Relaxed point defects in Y3ZrO6 (R-3)

Each is one defect in a periodic cell, named by the atoms that it adds and removes. Nearby atoms may have rearranged, and its site needn't be the most stable one. Unless it was free, the lattice is the bulk crystal's, which may come from another functional.

One interstitial H atom (HO36Y18Zr6, charge +1), relaxed in r2SCAN:
61
Lattice="4.7385 -8.2074 0 -4.7385 -8.2074 0 0 0 -11.1702" pbc="T T T"
Zr -4.735 -8.208 -11.083
O -1.219 -12.551 -10.258
O 2.001 -11.198 -10.259
O -0.775 -9.08 -10.257
Y 0.916 -7.643 -9.831
Y -2.337 -5.175 -9.829
Y 1.427 -3.597 -9.829
O 3.137 -7.983 -9.733
O -3.742 -6.931 -9.725
O 0.61 -1.499 -9.727
Zr 0.001 -10.944 -9.593
O -1.001 -6.735 -8.862
O 1.601 -5.709 -8.852
O -0.591 -3.969 -8.858
Y -0.9 -14.237 -8.76
Y 3.302 -10.077 -8.763
Y -2.395 -8.517 -8.763
O 0.724 -12.693 -8.31
O -1.873 -10.695 -8.313
O 1.156 -9.444 -8.308
Zr 0.001 -5.472 -7.519
O -0.707 -14.741 -6.596
O 3.646 -9.655 -6.6
O -2.934 -8.431 -6.6
O 0.642 -7.003 -6.283
O -1.648 -5.262 -6.29
O 1.008 -4.152 -6.285
Y 0.87 -13.148 -6.131
Y -2.342 -10.59 -6.13
Y 1.48 -9.089 -6.13
Zr -4.736 -8.209 -5.347
O -1.045 -12.217 -5.16
O 1.628 -11.212 -5.158
O -0.578 -9.401 -5.162
Y -1.31 -7.216 -5.02
Y 2.167 -5.734 -5.021
Y -0.853 -3.467 -5.02
O 2.749 -7.917 -4.591
O -3.49 -6.626 -4.591
O 0.75 -1.874 -4.593
Zr 0.002 -10.942 -3.81
H -4.734 -8.211 -3.235
O -1.216 -7.12 -2.816
O 2.037 -5.703 -2.812
O -0.818 -3.592 -2.813
O 0.601 -12.519 -2.591
O -1.664 -10.671 -2.599
O 1.068 -9.636 -2.591
Y 2.522 -7.882 -2.345
Y -3.343 -6.447 -2.344
Y 0.831 -2.083 -2.348
Zr 0.003 -5.471 -2.146
Y -1.358 -12.655 -1.304
Y 2.166 -11.262 -1.305
Y -0.803 -8.91 -1.302
O -0.561 -14.839 -1.145
O 3.661 -9.487 -1.142
O -3.087 -8.507 -1.139
O 0.786 -7.277 -0.862
O -1.952 -5.247 -0.861
O 1.173 -3.892 -0.859

One interstitial H atom (HO36Y18Zr6, charge -1), loosely relaxed in r2SCAN:
61
Lattice="4.7385 -8.2074 0 -4.7385 -8.2074 0 0 0 -11.1702" pbc="T T T"
O -1.25 -12.603 -10.264
O 2.059 -11.154 -10.26
O -0.828 -9.021 -10.252
O -3.652 -6.894 -10.086
O 3.083 -7.908 -9.998
O 0.593 -1.573 -9.971
Y 0.817 -7.473 -9.829
Y -2.176 -5.149 -9.791
Y 1.354 -3.753 -9.824
Zr -0.028 -10.924 -9.586
Y -0.744 -14.353 -8.753
Y 3.327 -9.944 -8.776
Y -2.557 -8.46 -8.717
O -1.045 -6.753 -8.547
O 1.659 -5.732 -8.544
O -0.595 -3.886 -8.531
O 0.717 -12.603 -8.31
O -1.908 -10.712 -8.309
O 1.156 -9.37 -8.286
H -4.7 -8.171 -7.947
Zr 0.013 -5.47 -7.337
O -0.993 -14.551 -6.553
O 3.538 -9.777 -6.578
O -2.677 -8.615 -6.509
Y 0.882 -13.196 -6.174
Y -2.316 -10.7 -6.109
Y 1.458 -9.051 -6.091
O 0.588 -6.974 -5.963
O -1.601 -5.252 -5.977
O 0.983 -4.203 -5.956
Zr -4.678 -8.109 -5.931
O 1.609 -11.178 -5.151
O -0.985 -12.247 -5.108
O -0.556 -9.449 -5.123
Y -1.472 -7.364 -5.053
Y 2.316 -5.788 -4.986
Y -0.916 -3.258 -5.045
O 0.729 -1.741 -4.58
O 2.875 -7.965 -4.547
O -3.64 -6.77 -4.545
Zr 0.028 -10.965 -3.814
O -1.13 -6.985 -2.874
O -0.75 -3.746 -2.864
O 1.86 -5.69 -2.806
O 0.648 -12.498 -2.566
O -1.638 -10.731 -2.595
O 1.031 -9.647 -2.56
Y 2.406 -7.859 -2.387
Y -3.252 -6.378 -2.375
Y 0.865 -2.201 -2.431
Zr 0.006 -5.469 -1.544
O -0.569 -14.886 -1.412
O 3.695 -9.483 -1.412
O -3.114 -8.506 -1.412
Y -1.309 -12.687 -1.298
Y 2.176 -11.219 -1.305
Y -0.852 -8.953 -1.3
O 0.753 -7.382 -0.89
O -2.02 -5.189 -0.869
O 1.263 -3.837 -0.887
Zr 0.001 -0.024 -0.054

One interstitial H atom (HO36Y18Zr6, atomic moments summing to 0.6 μB), relaxed in r2SCAN:
61
Lattice="4.7385 -8.2074 0 -4.7385 -8.2074 0 0 0 -11.1702" pbc="T T T"
O -1.15 -12.437 -10.274
O 1.851 -11.136 -10.27
O -0.777 -9.186 -10.272
O 3.057 -7.961 -9.972
O -3.743 -6.866 -9.97
O 0.604 -1.524 -9.966
Y 0.837 -7.647 -9.838
Y -2.362 -5.096 -9.837
Y 1.449 -3.605 -9.836
Zr -0.025 -10.921 -8.993
O -1.073 -6.716 -8.864
O 1.596 -5.723 -8.858
O -0.6 -3.91 -8.863
Y -0.889 -14.378 -8.727
Y 3.395 -9.942 -8.729
Y -2.586 -8.446 -8.728
O 0.735 -12.83 -8.326
O -2.052 -10.626 -8.326
O 1.241 -9.308 -8.323
H 4.707 -8.186 -8.023
Zr -0.027 -5.449 -7.51
O -0.83 -14.541 -6.497
O 3.513 -9.804 -6.5
O -2.763 -8.417 -6.498
O 0.556 -7.033 -6.302
O -1.69 -5.16 -6.309
O 1.055 -4.153 -6.307
Y 0.773 -12.951 -6.106
Y -2.186 -10.597 -6.101
Y 1.34 -9.212 -6.101
Zr 4.714 -8.186 -5.463
Y -1.377 -7.166 -5.022
Y 2.136 -5.761 -5.023
Y -0.835 -3.424 -5.019
O -1.111 -12.208 -4.808
O 1.635 -11.223 -4.801
O -0.595 -9.336 -4.81
O 2.705 -7.953 -4.569
O -3.563 -6.565 -4.566
O 0.784 -1.834 -4.57
Zr -0.023 -10.922 -3.611
O -1.261 -7.056 -2.801
O 1.983 -5.716 -2.8
O -0.798 -3.573 -2.799
Y 2.429 -7.902 -2.373
Y -3.375 -6.349 -2.37
Y 0.873 -2.096 -2.374
O 0.569 -12.434 -2.242
O -1.633 -10.68 -2.247
O 0.988 -9.65 -2.241
Zr -0.025 -5.45 -2.144
O -0.634 -14.88 -1.318
Y -1.477 -12.787 -1.282
Y 2.318 -11.244 -1.281
O 3.708 -9.47 -1.317
Y -0.917 -8.734 -1.279
O -3.146 -8.414 -1.311
O 0.709 -7.193 -0.853
O -1.901 -5.213 -0.852
O 1.118 -3.945 -0.848
Zr 4.713 -8.186 -0.019
